Relaxed surfaces of ZnTi6Mg2 (I4/mmm)

Miller indices refer to the conventional cell with roughly a = 2.8 Å, c = 38.7 Å. A slab's termination, or an adsorbate's site, needn't be the most stable one. Unless it was free, the lattice is the bulk crystal's, which may come from another functional.

A (001) slab (2 Mg, 6 Ti and 1 Zn atoms), relaxed in LDA with the first 5 atoms held:
9
Lattice="2.7679 0 0 0 2.7679 0 0 0 31.8486" pbc="T T F"
Ti 0 0 11.761
Zn 1.384 1.384 13.728
Ti 0 0 15.694
Ti 1.384 1.384 17.658
Mg 0 0 20.105
Mg 0 0 7.432
Ti 1.384 1.384 9.791
Ti 1.384 1.384 22.567
Ti 0 0 24.429

A (001) slab (2 Mg, 6 Ti and 1 Zn atoms), relaxed in LDA with the first 4 atoms held:
9
Lattice="2.7679 0 0 0 2.7679 0 0 0 31.872" pbc="T T F"
Ti 1.384 1.384 13.246
Ti 0 0 15.21
Mg 1.384 1.384 17.658
Ti 0 0 20.129
Ti 0 0 7.396
Ti 1.384 1.384 9.301
Zn 0 0 11.278
Ti 1.384 1.384 22.062
Mg 0 0 24.447
